Relaxed structures from a DFT study of Zn on Mo's site at the ⟨100⟩ edge dislocation in Mo (Im-3m)

They can include metastable forms and reference structures, such as a clean host or a free molecule. Learned potentials proposed many of the starting structures, and made any amorphous part.

The defect in the dipole's cell (Mo587Zn), relaxed in PBEsol with the first 380 atoms held:
588
Lattice="33.1361 0 0 0.0801 30.9729 2.2131 0 0 8.8525" pbc="T T T"
Mo 2.434 0.115 2.214
Mo 15.677 0.063 2.215
Mo 5.752 0.269 2.214
Mo 12.323 0.321 2.215
Mo 9.05 0.395 2.215
Mo 23.997 1.814 2.214
Mo 20.755 1.873 2.214
Mo 27.247 1.895 2.215
Mo 30.522 2.029 2.214
Mo 17.471 2.063 2.214
Mo 0.67 2.172 2.214
Mo 3.99 2.324 2.214
Mo 14.122 2.3 2.215
Mo 7.349 2.524 2.214
Mo 10.694 2.629 2.215
Mo 22.416 4.029 2.215
Mo 25.617 4.036 2.215
Mo 19.206 4.133 2.215
Mo 28.83 4.128 2.214
Mo 15.973 4.303 2.215
Mo 32.056 4.253 2.214
Mo 2.166 4.386 2.214
Mo 5.458 4.538 2.214
Mo 12.685 4.525 2.216
Mo 8.857 4.796 2.215
Mo 24.039 6.228 2.215
Mo 20.884 6.273 2.215
Mo 27.196 6.273 2.215
Mo 17.724 6.394 2.215
Mo 30.359 6.372 2.214
Mo 0.39 6.494 2.215
Mo 3.573 6.622 2.215
Mo 11.289 6.626 2.218
Mo 14.548 6.554 2.215
Mo 6.757 6.777 2.215
Mo 19.416 8.543 2.215
Mo 22.511 8.459 2.215
Mo 25.614 8.457 2.215
Mo 28.721 8.528 2.214
Mo 31.82 8.642 2.214
Mo 16.344 8.687 2.215
Mo 1.76 8.773 2.214
Mo 13.34 8.846 2.216
Mo 4.787 8.926 2.214
Mo 7.712 9.121 2.216
Mo 10.466 9.086 2.216
Mo 21.018 10.728 2.215
Mo 24.078 10.677 2.214
Mo 27.144 10.715 2.214
Mo 30.202 10.817 2.214
Mo 17.98 10.856 2.215
Mo 0.104 10.951 2.214
Mo 14.979 11.032 2.215
Mo 3.113 11.105 2.214
Mo 12.019 11.245 2.215
Mo 6.087 11.284 2.215
Mo 9.059 11.44 2.216
Mo 31.664 13.139 2.214
Mo 16.539 13.212 2.215
Mo 1.531 13.295 2.214
Mo 13.554 13.409 2.215
Mo 4.524 13.46 2.214
Mo 7.526 13.598 2.215
Mo 10.556 13.59 2.215
Mo 33.128 15.487 2.214
Mo 2.993 15.645 2.214
Mo 6.005 15.781 2.215
Mo 9.036 15.83 2.215
Mo 12.066 15.757 2.214
Mo 1.456 17.835 2.215
Mo 13.58 17.935 2.214
Mo 4.477 17.969 2.215
Mo 10.555 18.044 2.214
Mo 7.514 18.054 2.215
Mo 2.918 20.157 2.215
Mo 12.102 20.246 2.214
Mo 5.977 20.26 2.215
Mo 9.043 20.297 2.214
Mo 4.4 22.446 2.214
Mo 7.506 22.517 2.214
Mo 10.61 22.515 2.213
Mo 2.761 24.602 2.214
Mo 5.925 24.702 2.214
Mo 9.081 24.747 2.214
Mo 12.236 24.702 2.214
Mo 1.064 26.721 2.214
Mo 4.29 26.847 2.214
Mo 13.915 26.841 2.214
Mo 7.504 26.938 2.214
Mo 10.705 26.945 2.214
Mo 32.45 28.802 2.214
Mo 2.599 28.945 2.214
Mo 15.65 28.911 2.214
Mo 5.874 29.08 2.214
Mo 12.366 29.101 2.214
Mo 9.124 29.161 2.214
Mo 17.444 30.911 2.214
Mo 30.687 30.859 2.214
Mo 0.778 0.038 4.427
Mo 4.091 0.192 4.427
Mo 13.983 0.196 4.428
Mo 7.407 0.346 4.428
Mo 10.68 0.395 4.428
Mo 22.375 1.824 4.427
Mo 25.617 1.842 4.427
Mo 19.115 1.961 4.427
Mo 28.881 1.958 4.428
Mo 32.161 2.1 4.427
Mo 2.322 2.247 4.427
Mo 15.801 2.174 4.428
Mo 5.661 2.414 4.427
Mo 12.339 2.514 4.428
Mo 9 2.595 4.428
Mo 24.013 4.018 4.428
Mo 20.811 4.069 4.428
Mo 27.222 4.077 4.428
Mo 17.583 4.215 4.428
Mo 30.44 4.188 4.428
Mo 0.538 4.319 4.428
Mo 14.342 4.405 4.428
Mo 3.791 4.456 4.427
Mo 7.144 4.661 4.428
Mo 10.455 4.899 4.429
Mo 22.459 6.238 4.428
Mo 25.615 6.241 4.428
Mo 19.301 6.326 4.428
Mo 28.774 6.317 4.427
Mo 31.938 6.432 4.428
Mo 16.128 6.475 4.428
Mo 1.97 6.557 4.427
Mo 12.932 6.615 4.43
Mo 5.148 6.69 4.428
Mo 8.415 6.878 4.427
Mo 24.06 8.447 4.428
Mo 20.96 8.493 4.428
Mo 27.167 8.486 4.428
Mo 17.872 8.609 4.428
Mo 30.271 8.582 4.427
Mo 0.225 8.705 4.427
Mo 3.281 8.844 4.428
Mo 14.824 8.769 4.429
Mo 11.86 8.926 4.429
Mo 6.259 9.002 4.428
Mo 9.098 9.301 4.43
Mo 22.546 10.692 4.428
Mo 25.611 10.685 4.427
Mo 19.496 10.786 4.428
Mo 28.675 10.76 4.427
Mo 16.474 10.94 4.428
Mo 31.725 10.88 4.427
Mo 1.613 11.026 4.427
Mo 13.495 11.123 4.428
Mo 4.602 11.191 4.428
Mo 7.555 11.398 4.428
Mo 10.557 11.389 4.429
Mo 0.031 13.216 4.427
Mo 15.046 13.31 4.428
Mo 3.028 13.378 4.427
Mo 6.022 13.54 4.428
Mo 12.062 13.508 4.428
Mo 9.043 13.622 4.428
Mo 1.492 15.567 4.427
Mo 4.498 15.715 4.428
Mo 13.567 15.676 4.427
Mo 7.518 15.821 4.428
Mo 10.553 15.811 4.428
Mo 2.965 17.906 4.428
Mo 5.994 18.022 4.428
Mo 12.071 18.002 4.427
Mo 9.035 18.062 4.428
Mo 4.446 20.214 4.428
Mo 7.51 20.289 4.427
Mo 10.575 20.283 4.427
Mo 2.85 22.392 4.428
Mo 5.954 22.488 4.427
Mo 9.06 22.527 4.427
Mo 12.161 22.481 4.427
Mo 4.346 24.657 4.427
Mo 7.506 24.734 4.427
Mo 10.661 24.736 4.427
Mo 2.68 26.786 4.427
Mo 5.898 26.898 4.427
Mo 12.31 26.905 4.427
Mo 9.107 26.956 4.427
Mo 0.96 28.874 4.427
Mo 4.24 29.016 4.427
Mo 14.005 29.014 4.428
Mo 7.503 29.132 4.427
Mo 10.745 29.151 4.428
Mo 32.342 30.936 4.427
Mo 2.434 0.115 6.641
Mo 15.677 0.063 6.641
Mo 5.753 0.269 6.64
Mo 12.323 0.321 6.641
Mo 9.05 0.395 6.641
Mo 23.997 1.814 6.641
Mo 20.755 1.873 6.64
Mo 27.247 1.895 6.641
Mo 30.522 2.029 6.641
Mo 17.471 2.063 6.641
Mo 0.67 2.172 6.641
Mo 3.99 2.324 6.64
Mo 14.122 2.3 6.641
Mo 7.349 2.524 6.641
Mo 10.694 2.629 6.641
Mo 22.416 4.029 6.641
Mo 25.617 4.036 6.641
Mo 19.206 4.133 6.641
Mo 28.83 4.128 6.641
Mo 15.973 4.303 6.641
Mo 32.056 4.253 6.641
Mo 2.166 4.386 6.641
Mo 5.458 4.538 6.64
Mo 12.685 4.525 6.642
Mo 8.857 4.797 6.641
Mo 24.039 6.228 6.641
Mo 20.884 6.273 6.641
Mo 27.196 6.273 6.641
Mo 17.724 6.394 6.641
Mo 30.359 6.372 6.64
Mo 0.39 6.494 6.641
Mo 3.573 6.622 6.641
Mo 11.289 6.626 6.643
Mo 14.548 6.554 6.642
Mo 6.757 6.777 6.641
Mo 19.416 8.543 6.641
Mo 22.511 8.459 6.641
Mo 25.614 8.457 6.641
Mo 28.721 8.528 6.641
Mo 31.82 8.642 6.64
Mo 16.344 8.687 6.642
Mo 1.76 8.773 6.64
Mo 13.34 8.846 6.643
Mo 4.787 8.926 6.641
Mo 7.712 9.121 6.642
Mo 10.466 9.086 6.643
Mo 21.018 10.728 6.641
Mo 24.078 10.677 6.641
Mo 27.144 10.715 6.64
Mo 30.202 10.817 6.64
Mo 17.98 10.856 6.641
Mo 0.104 10.951 6.64
Mo 14.979 11.032 6.641
Mo 3.113 11.105 6.64
Mo 12.019 11.245 6.641
Mo 6.087 11.284 6.641
Mo 9.059 11.44 6.642
Mo 31.664 13.139 6.64
Mo 16.539 13.212 6.641
Mo 1.531 13.295 6.64
Mo 13.554 13.409 6.641
Mo 4.524 13.46 6.64
Mo 7.526 13.598 6.641
Mo 10.556 13.59 6.641
Mo 33.128 15.487 6.64
Mo 2.993 15.645 6.641
Mo 6.005 15.781 6.641
Mo 9.036 15.83 6.641
Mo 12.066 15.757 6.641
Mo 1.456 17.835 6.641
Mo 13.58 17.935 6.64
Mo 4.477 17.969 6.641
Mo 10.555 18.044 6.64
Mo 7.514 18.054 6.641
Mo 2.918 20.157 6.641
Mo 12.102 20.246 6.64
Mo 5.977 20.26 6.641
Mo 9.043 20.297 6.64
Mo 4.4 22.446 6.641
Mo 7.506 22.517 6.64
Mo 10.61 22.515 6.64
Mo 2.761 24.602 6.641
Mo 5.925 24.702 6.64
Mo 9.081 24.747 6.64
Mo 12.236 24.702 6.64
Mo 1.064 26.721 6.64
Mo 4.29 26.847 6.64
Mo 13.915 26.841 6.64
Mo 7.504 26.938 6.64
Mo 10.705 26.945 6.64
Mo 32.45 28.802 6.641
Mo 2.599 28.945 6.64
Mo 15.65 28.911 6.64
Mo 5.874 29.08 6.64
Mo 12.366 29.101 6.641
Mo 9.124 29.161 6.64
Mo 17.444 30.911 6.64
Mo 30.687 30.859 6.641
Mo 0.778 0.038 8.854
Mo 4.091 0.192 8.854
Mo 13.983 0.196 8.854
Mo 7.407 0.346 8.854
Mo 10.68 0.395 8.855
Mo 22.375 1.824 8.854
Mo 25.617 1.842 8.854
Mo 19.115 1.961 8.854
Mo 28.881 1.958 8.855
Mo 32.161 2.1 8.854
Mo 2.322 2.247 8.854
Mo 15.801 2.174 8.855
Mo 5.661 2.414 8.854
Mo 12.339 2.514 8.855
Mo 9 2.595 8.855
Mo 24.013 4.018 8.855
Mo 20.811 4.069 8.854
Mo 27.222 4.077 8.854
Mo 17.583 4.215 8.854
Mo 30.44 4.188 8.854
Mo 0.538 4.319 8.854
Mo 14.341 4.405 8.855
Mo 3.791 4.456 8.854
Mo 7.144 4.661 8.855
Mo 10.456 4.897 8.856
Mo 22.459 6.238 8.855
Mo 25.615 6.241 8.855
Mo 19.301 6.326 8.855
Mo 28.774 6.317 8.854
Mo 31.938 6.432 8.855
Mo 16.128 6.475 8.855
Mo 1.97 6.557 8.854
Mo 12.932 6.615 8.857
Mo 5.148 6.69 8.855
Mo 8.415 6.878 8.854
Mo 24.06 8.447 8.855
Mo 20.96 8.493 8.855
Mo 27.167 8.486 8.854
Mo 17.872 8.609 8.855
Mo 30.271 8.582 8.854
Mo 0.225 8.705 8.854
Mo 3.281 8.844 8.854
Mo 14.824 8.769 8.856
Mo 11.86 8.926 8.856
Mo 6.259 9.002 8.855
Mo 9.098 9.301 8.856
Mo 22.546 10.692 8.854
Mo 25.611 10.685 8.854
Mo 19.496 10.786 8.855
Mo 28.675 10.76 8.854
Mo 16.474 10.94 8.855
Mo 31.725 10.88 8.854
Mo 1.613 11.026 8.854
Mo 13.495 11.123 8.855
Mo 4.602 11.192 8.854
Mo 7.555 11.398 8.854
Mo 10.557 11.389 8.855
Mo 0.031 13.216 8.854
Mo 15.046 13.31 8.855
Mo 3.028 13.378 8.854
Mo 6.022 13.54 8.855
Mo 12.062 13.508 8.855
Mo 9.043 13.622 8.855
Mo 1.492 15.567 8.854
Mo 4.498 15.715 8.855
Mo 13.567 15.676 8.854
Mo 7.518 15.821 8.855
Mo 10.553 15.811 8.854
Mo 2.965 17.906 8.854
Mo 5.994 18.022 8.855
Mo 12.071 18.002 8.854
Mo 9.035 18.062 8.854
Mo 4.446 20.214 8.854
Mo 7.51 20.289 8.854
Mo 10.575 20.283 8.854
Mo 2.85 22.392 8.854
Mo 5.954 22.488 8.854
Mo 9.06 22.527 8.854
Mo 12.161 22.481 8.854
Mo 4.346 24.657 8.854
Mo 7.506 24.734 8.854
Mo 10.661 24.736 8.853
Mo 2.68 26.786 8.854
Mo 5.898 26.898 8.854
Mo 12.31 26.905 8.854
Mo 9.107 26.956 8.854
Mo 0.96 28.874 8.854
Mo 4.24 29.016 8.854
Mo 14.005 29.014 8.854
Mo 7.503 29.132 8.854
Mo 10.745 29.151 8.854
Mo 32.342 30.936 8.854
Mo 22.565 12.93 2.214
Mo 25.607 12.92 2.214
Mo 19.54 13.04 2.216
Mo 28.644 13.003 2.215
Mo 24.083 15.141 2.215
Mo 21.054 15.222 2.212
Mo 27.117 15.192 2.211
Mo 30.129 15.331 2.215
Mo 18.055 15.398 2.215
Mo 15.067 15.586 2.214
Mo 22.566 17.384 2.213
Mo 25.593 17.366 2.217
Mo 28.593 17.516 2.212
Mo 19.574 17.578 2.212
Mo 31.587 17.681 2.214
Mo 16.587 17.769 2.214
Mo 24.065 19.536 2.188
Mo 21.12 19.747 2.214
Mo 27.032 19.685 2.219
Mo 30 19.874 2.211
Mo 18.157 19.953 2.209
Mo 33.012 20.025 2.215
Mo 15.149 20.121 2.214
Mo 25.389 21.829 2.227
Mo 22.713 21.92 2.209
Mo 28.306 22.049 2.203
Mo 19.831 22.134 2.201
Mo 31.348 22.202 2.211
Mo 1.296 22.333 2.214
Mo 16.797 22.289 2.211
Mo 13.712 22.43 2.212
Mo 26.326 24.189 2.215
Mo 29.529 24.348 2.211
Mo 18.584 24.419 2.214
Mo 21.85 24.362 2.205
Mo 32.722 24.479 2.215
Mo 15.403 24.577 2.214
Mo 24.271 26.184 2.221
Mo 27.646 26.424 2.212
Mo 20.428 26.454 2.21
Mo 30.948 26.584 2.213
Mo 17.148 26.668 2.213
Mo 22.424 28.343 2.211
Mo 25.773 28.452 2.212
Mo 29.128 28.646 2.215
Mo 18.995 28.675 2.213
Mo 24.07 30.58 2.214
Mo 20.796 30.654 2.214
Mo 27.368 30.704 2.215
Mo 24.085 12.91 4.427
Mo 21.049 12.976 4.428
Mo 27.127 12.953 4.427
Mo 18.036 13.121 4.428
Mo 30.157 13.067 4.427
Mo 25.602 15.15 4.427
Mo 22.567 15.164 4.427
Mo 19.554 15.304 4.427
Mo 28.623 15.258 4.427
Mo 31.628 15.408 4.428
Mo 16.562 15.492 4.427
Mo 24.078 17.362 4.427
Mo 27.099 17.431 4.427
Mo 21.062 17.473 4.427
Mo 30.09 17.601 4.428
Mo 18.083 17.676 4.427
Mo 33.088 17.76 4.428
Mo 15.089 17.859 4.427
Mo 22.569 19.584 4.426
Mo 25.565 19.565 4.428
Mo 28.513 19.787 4.428
Mo 19.646 19.868 4.426
Mo 16.659 20.038 4.427
Mo 31.503 19.95 4.428
Mo 1.394 20.095 4.428
Mo 13.63 20.19 4.427
Mo 24.03 21.644 4.426
Mo 26.863 21.972 4.427
Mo 21.278 22.065 4.425
Mo 29.828 22.131 4.428
Mo 18.314 22.208 4.426
Mo 32.887 22.27 4.428
Mo 15.26 22.365 4.426
Mo 24.684 24.097 4.428
Mo 27.954 24.28 4.427
Mo 20.193 24.367 4.425
Mo 31.139 24.416 4.428
Mo 1.178 24.542 4.427
Mo 16.999 24.497 4.427
Mo 13.823 24.646 4.427
Mo 22.667 26.075 4.426
Mo 25.962 26.314 4.427
Mo 29.32 26.514 4.428
Mo 18.777 26.571 4.427
Mo 32.578 26.653 4.427
Mo 15.539 26.758 4.427
Mo 24.119 28.387 4.427
Mo 20.777 28.461 4.426
Mo 27.458 28.555 4.428
Mo 30.796 28.725 4.428
Mo 17.318 28.799 4.427
Mo 22.439 30.578 4.427
Mo 25.715 30.629 4.427
Mo 19.137 30.779 4.427
Mo 29.029 30.78 4.428
Mo 22.565 12.931 6.641
Mo 25.607 12.919 6.64
Mo 19.54 13.04 6.64
Mo 28.644 13.003 6.638
Mo 24.083 15.141 6.638
Mo 21.054 15.222 6.642
Mo 27.117 15.192 6.642
Mo 30.128 15.331 6.64
Mo 18.055 15.397 6.64
Mo 15.067 15.586 6.64
Mo 22.566 17.384 6.64
Mo 25.593 17.366 6.638
Mo 28.593 17.516 6.643
Mo 19.574 17.577 6.642
Mo 31.587 17.681 6.641
Mo 16.587 17.769 6.641
Mo 21.12 19.747 6.638
Mo 27.032 19.684 6.636
Mo 30 19.874 6.645
Mo 18.157 19.953 6.643
Mo 33.012 20.025 6.641
Mo 15.149 20.121 6.639
Mo 25.389 21.83 6.627
Mo 22.713 21.918 6.641
Mo 19.831 22.135 6.649
Mo 31.348 22.202 6.644
Mo 1.296 22.333 6.641
Mo 16.797 22.289 6.642
Mo 13.712 22.43 6.641
Mo 26.326 24.189 6.639
Mo 29.529 24.348 6.644
Mo 18.584 24.419 6.638
Mo 21.85 24.362 6.644
Mo 32.722 24.479 6.64
Mo 15.403 24.577 6.639
Mo 24.272 26.184 6.634
Mo 27.646 26.424 6.643
Mo 20.428 26.454 6.642
Mo 30.948 26.584 6.642
Mo 17.148 26.668 6.641
Mo 22.424 28.343 6.643
Mo 25.773 28.452 6.643
Mo 29.128 28.646 6.641
Mo 18.995 28.675 6.641
Mo 24.07 30.58 6.64
Mo 20.796 30.654 6.639
Mo 27.368 30.704 6.64
Mo 24.065 19.536 6.665
Mo 28.306 22.048 6.652
Mo 24.085 12.913 8.853
Mo 21.048 12.973 8.854
Mo 27.128 12.951 8.853
Mo 18.036 13.123 8.854
Mo 30.156 13.069 8.853
Mo 22.566 15.162 8.853
Mo 25.604 15.15 8.853
Mo 19.551 15.298 8.854
Mo 28.627 15.253 8.853
Mo 31.631 15.408 8.854
Mo 16.559 15.492 8.854
Mo 24.076 17.334 8.853
Mo 27.098 17.425 8.853
Mo 21.061 17.467 8.853
Mo 30.088 17.599 8.854
Mo 18.083 17.674 8.853
Mo 33.086 17.762 8.854
Mo 15.09 17.861 8.853
Mo 25.562 19.547 8.853
Mo 22.567 19.579 8.853
Mo 28.51 19.784 8.854
Mo 19.65 19.87 8.853
Mo 16.663 20.041 8.853
Mo 31.501 19.952 8.854
Mo 1.393 20.095 8.854
Mo 13.631 20.189 8.853
Zn 24.054 21.664 8.852
Mo 26.752 21.966 8.854
Mo 21.389 22.081 8.852
Mo 29.796 22.131 8.854
Mo 18.348 22.213 8.852
Mo 32.881 22.27 8.854
Mo 15.265 22.364 8.853
Mo 24.621 24.122 8.855
Mo 27.948 24.272 8.853
Mo 20.199 24.36 8.852
Mo 31.137 24.414 8.854
Mo 1.178 24.541 8.853
Mo 16.999 24.496 8.853
Mo 13.822 24.646 8.853
Mo 22.673 26.05 8.852
Mo 25.954 26.298 8.854
Mo 29.308 26.511 8.854
Mo 18.777 26.568 8.853
Mo 32.576 26.651 8.854
Mo 15.539 26.757 8.853
Mo 24.119 28.384 8.853
Mo 20.777 28.464 8.853
Mo 27.459 28.555 8.854
Mo 30.798 28.724 8.854
Mo 17.317 28.8 8.853
Mo 22.44 30.579 8.853
Mo 25.715 30.63 8.854
Mo 19.138 30.779 8.853
Mo 29.026 30.778 8.854
